Relaxed structures: P21/m ZrTe3(001) on Fm-3m CoSi2(111)

5 cells of ZrTe3(001) on 10 of CoSi2(111), with [1-20] along [2-31]; the film is strained by +4.2% and −0.3% in the plane and −0.1% along its normal. The learned potential PET-MAD placed the film on the substrate, for up to three pairs of terminations. DFT then relaxed up to 6 Å on each side of the interface, with the rest of the substrate held and the rest of the film rigid, and the same atoms of each slab alone.

The interface (40 Co, 80 Si, 60 Te and 20 Zr atoms), relaxed in r2SCAN+rVV10:
200
Lattice="-1.8766 9.7513 0 -11.2598 -6.5009 0 0 0 43.2" pbc="T T F"
Si -11.265 -4.333 6.789
Si -7.512 -4.333 6.789
Si -9.389 -1.083 6.789
Si -5.635 -1.083 6.789
Si -1.882 -1.083 6.789
Si -11.265 2.168 6.789
Si -7.512 2.168 6.789
Si -3.759 2.168 6.789
Si -5.635 5.418 6.789
Si -1.882 5.418 6.789
Co -9.387 -3.252 7.406
Co -5.634 -3.252 7.406
Co -11.264 -0.002 7.406
Co -7.511 -0.002 7.406
Co -3.757 -0.002 7.406
Co -0.004 -0.002 7.406
Co -9.387 3.249 7.406
Co -5.634 3.248 7.406
Co -1.881 3.248 7.406
Co -3.757 6.499 7.406
Si -9.387 -5.418 8.183
Si -11.264 -2.167 8.183
Si -7.51 -2.167 8.183
Si -3.757 -2.167 8.183
Si -9.387 1.083 8.183
Si -5.634 1.083 8.183
Si -1.88 1.083 8.183
Si -7.51 4.333 8.183
Si -3.757 4.333 8.183
Si -1.881 7.584 8.183
Si -9.386 -3.249 9.707
Si -5.633 -3.249 9.707
Si -11.263 0.001 9.707
Si -7.509 0.002 9.707
Si -3.756 0.001 9.707
Si -0.003 0.002 9.707
Si -9.386 3.252 9.707
Si -5.633 3.252 9.707
Si -1.879 3.252 9.707
Si -3.756 6.502 9.707
Co -9.39 -5.417 10.479
Co -11.266 -2.167 10.479
Co -7.513 -2.167 10.479
Co -3.76 -2.167 10.479
Co -9.39 1.084 10.479
Co -5.636 1.084 10.479
Co -1.883 1.084 10.479
Co -7.513 4.334 10.479
Co -3.76 4.334 10.479
Co -1.883 7.585 10.479
Si -11.263 -4.333 11.247
Si -7.51 -4.333 11.247
Si -9.387 -1.083 11.247
Si -5.633 -1.083 11.247
Si -1.88 -1.083 11.247
Si -11.263 2.168 11.247
Si -7.51 2.168 11.247
Si -3.757 2.168 11.247
Si -5.633 5.418 11.247
Si -1.88 5.418 11.247
Si -11.229 -2.167 12.789
Si -7.523 -2.143 12.778
Si -3.76 -2.131 12.779
Si -9.397 1.065 12.785
Si -5.646 1.096 12.77
Si -1.854 1.093 12.779
Si -11.266 4.307 12.771
Si -7.522 4.324 12.771
Si -3.746 4.344 12.767
Si -1.88 7.578 12.773
Co -7.538 -4.321 13.523
Co -1.857 -1.061 13.544
Co -3.75 2.167 13.501
Co -5.635 5.434 13.496
Co -1.856 5.416 13.532
Co -11.223 -4.344 13.57
Co -9.371 -1.079 13.641
Co -5.661 -1.048 13.555
Co -11.282 2.14 13.574
Co -7.523 2.143 13.583
Si -5.636 -3.239 14.204
Si -1.866 3.248 14.229
Si -9.4 3.251 14.224
Si -5.623 3.262 14.211
Si -3.748 6.503 14.245
Si -3.751 0.01 14.265
Si -13.126 3.243 14.345
Si -9.377 -3.237 14.367
Si -11.257 -0.012 14.352
Si -7.51 0.008 14.406
Si -11.226 -4.352 15.828
Si -7.497 -4.32 15.785
Si -5.63 -1.056 15.831
Si -1.868 -1.078 15.815
Si -3.766 2.174 15.763
Si -5.626 5.442 15.774
Si -1.884 5.402 15.799
Si -9.353 -1.058 15.939
Si -11.281 2.129 15.857
Si -7.504 2.14 15.889
Co -5.636 -3.244 16.447
Co -3.75 -0.016 16.546
Co -1.869 3.213 16.491
Co -9.397 3.267 16.459
Co -5.629 3.275 16.45
Co -3.744 6.497 16.518
Co -11.276 -0.018 16.718
Co -11.244 -6.489 16.768
Co -9.364 -3.222 16.779
Co -7.478 0.014 16.874
Si -11.332 -2.217 17.14
Si -1.936 1.092 17.119
Si -11.185 4.317 17.112
Si -7.496 4.344 17.12
Si -3.771 4.324 17.145
Si -7.406 -2.221 17.211
Si -5.535 1.172 17.215
Si -5.638 7.543 17.162
Si -1.956 7.554 17.187
Si -9.414 1.17 17.277
Te -11.219 -5.619 19.385
Te -9.104 -3.171 19.442
Te -11.963 -0.475 19.394
Te -7.122 -0.66 19.499
Te -3.018 3.745 19.712
Te -7.897 4.101 19.741
Te -4.954 1.536 19.841
Te -9.93 1.835 19.823
Te -5.948 6.418 19.796
Te -2.003 -1.152 19.897
Zr -6.593 -3.203 21.252
Zr -9.57 -0.697 21.252
Zr -12.574 1.91 21.312
Zr -2.425 1.299 21.38
Zr -5.454 3.976 21.406
Te -11.627 -2.942 22.343
Te -4.525 -0.944 22.437
Te -7.486 1.645 22.439
Te -10.521 4.253 22.384
Te -3.34 6.183 22.426
Te -8.085 -1.931 23.442
Te -11.061 0.613 23.45
Te -0.88 0.014 23.499
Te -3.937 2.605 23.533
Te -7.011 5.258 23.508
Zr -10.129 -4.21 24.583
Zr -6 0.341 24.583
Zr -9.003 2.941 24.583
Zr -1.871 4.892 24.583
Zr -4.874 7.492 24.583
Te -5.426 -2.015 26.27
Te -10.744 -1.895 26.347
Te -3.613 0.055 26.347
Te -8.429 0.585 26.27
Te -1.298 2.536 26.27
Te -6.615 2.655 26.347
Te -11.431 3.186 26.27
Te -4.3 5.136 26.27
Te -9.618 5.255 26.347
Te -2.487 7.206 26.347
Te -8.014 -1.894 29.673
Te -0.883 0.057 29.673
Te -11.017 0.706 29.673
Te -3.886 2.657 29.673
Te -6.888 5.257 29.673
Te -10.318 -4.396 29.762
Te -6.19 0.154 29.762
Te -9.192 2.755 29.762
Te -2.061 4.705 29.762
Te -5.064 7.305 29.762
Zr -5.617 -2.199 31.448
Zr -8.619 0.401 31.448
Zr -1.488 2.352 31.448
Zr -11.622 3.002 31.448
Zr -4.491 4.952 31.448
Te -10.671 -1.85 32.505
Te -3.54 0.1 32.505
Te -6.542 2.701 32.505
Te -9.545 5.301 32.505
Te -2.413 7.252 32.505
Te -11.241 -5.436 33.629
Te -7.112 -0.886 33.629
Te -10.114 1.715 33.629
Te -2.983 3.665 33.629
Te -5.986 6.265 33.629
Zr -9.167 -3.151 34.684
Zr -12.17 -0.551 34.684
Zr -5.039 1.399 34.684
Zr -8.041 4 34.684
Zr -3.913 8.55 34.684
Te -6.776 -3.417 36.41
Te -11.572 -2.899 36.4
Te -4.44 -0.949 36.4
Te -9.779 -0.816 36.41
Te -2.648 1.134 36.41
Te -7.443 1.651 36.4
Te -12.782 1.784 36.41
Te -5.651 3.734 36.41
Te -10.446 4.252 36.4
Te -3.314 6.202 36.4

The strained slab of P21/m ZrTe3(001) alone (60 Te and 20 Zr atoms), relaxed in r2SCAN+rVV10:
80
Lattice="-1.8766 9.7513 0 -11.2598 -6.5009 0 0 0 30.24" pbc="T T F"
Te -8.976 -2.976 6.72
Te -1.847 -1.024 6.722
Te -11.978 -0.37 6.717
Te -4.847 1.577 6.721
Te -7.849 4.178 6.72
Te -11.315 -5.441 6.763
Te -7.185 -0.891 6.765
Te -10.187 1.71 6.765
Te -3.056 3.661 6.764
Te -6.06 6.258 6.764
Zr -6.59 -3.247 8.462
Zr -9.593 -0.646 8.461
Zr -2.461 1.306 8.461
Zr -12.595 1.955 8.461
Zr -5.463 3.905 8.462
Te -11.645 -2.908 9.518
Te -4.514 -0.957 9.518
Te -7.515 1.643 9.518
Te -10.519 4.244 9.518
Te -3.388 6.194 9.518
Te -8.089 -1.94 10.641
Te -0.958 0.011 10.641
Te -11.092 0.66 10.641
Te -3.96 2.611 10.642
Te -6.962 5.21 10.642
Zr -10.146 -4.211 11.696
Zr -6.017 0.339 11.696
Zr -9.02 2.939 11.696
Zr -1.888 4.89 11.696
Zr -4.891 7.49 11.696
Te -5.443 -2.017 13.383
Te -8.445 0.584 13.383
Te -1.314 2.534 13.383
Te -11.448 3.184 13.383
Te -4.317 5.134 13.383
Te -10.761 -1.897 13.459
Te -3.629 0.053 13.459
Te -6.632 2.653 13.459
Te -9.635 5.254 13.459
Te -2.503 7.204 13.459
Te -8.031 -1.896 16.786
Te -0.9 0.055 16.786
Te -11.034 0.705 16.786
Te -3.903 2.655 16.786
Te -6.905 5.255 16.786
Te -10.335 -4.398 16.875
Te -6.206 0.152 16.875
Te -9.209 2.753 16.875
Te -2.078 4.703 16.875
Te -5.08 7.303 16.875
Zr -5.633 -2.201 18.561
Zr -8.636 0.4 18.561
Zr -1.505 2.35 18.561
Zr -11.639 3 18.561
Zr -4.508 4.95 18.561
Te -10.688 -1.852 19.618
Te -3.556 0.099 19.618
Te -6.559 2.699 19.618
Te -9.562 5.299 19.618
Te -2.43 7.25 19.618
Te -11.257 -5.438 20.741
Te -7.129 -0.888 20.741
Te -10.131 1.713 20.741
Te -3 3.663 20.741
Te -6.003 6.263 20.741
Zr -9.184 -3.153 21.797
Zr -12.187 -0.553 21.797
Zr -5.055 1.398 21.797
Zr -8.058 3.998 21.797
Zr -3.929 8.549 21.797
Te -6.793 -3.418 23.523
Te -11.588 -2.901 23.513
Te -4.457 -0.951 23.513
Te -9.796 -0.818 23.523
Te -2.665 1.132 23.523
Te -7.46 1.65 23.513
Te -12.798 1.782 23.523
Te -5.667 3.733 23.523
Te -10.462 4.25 23.513
Te -3.331 6.2 23.513
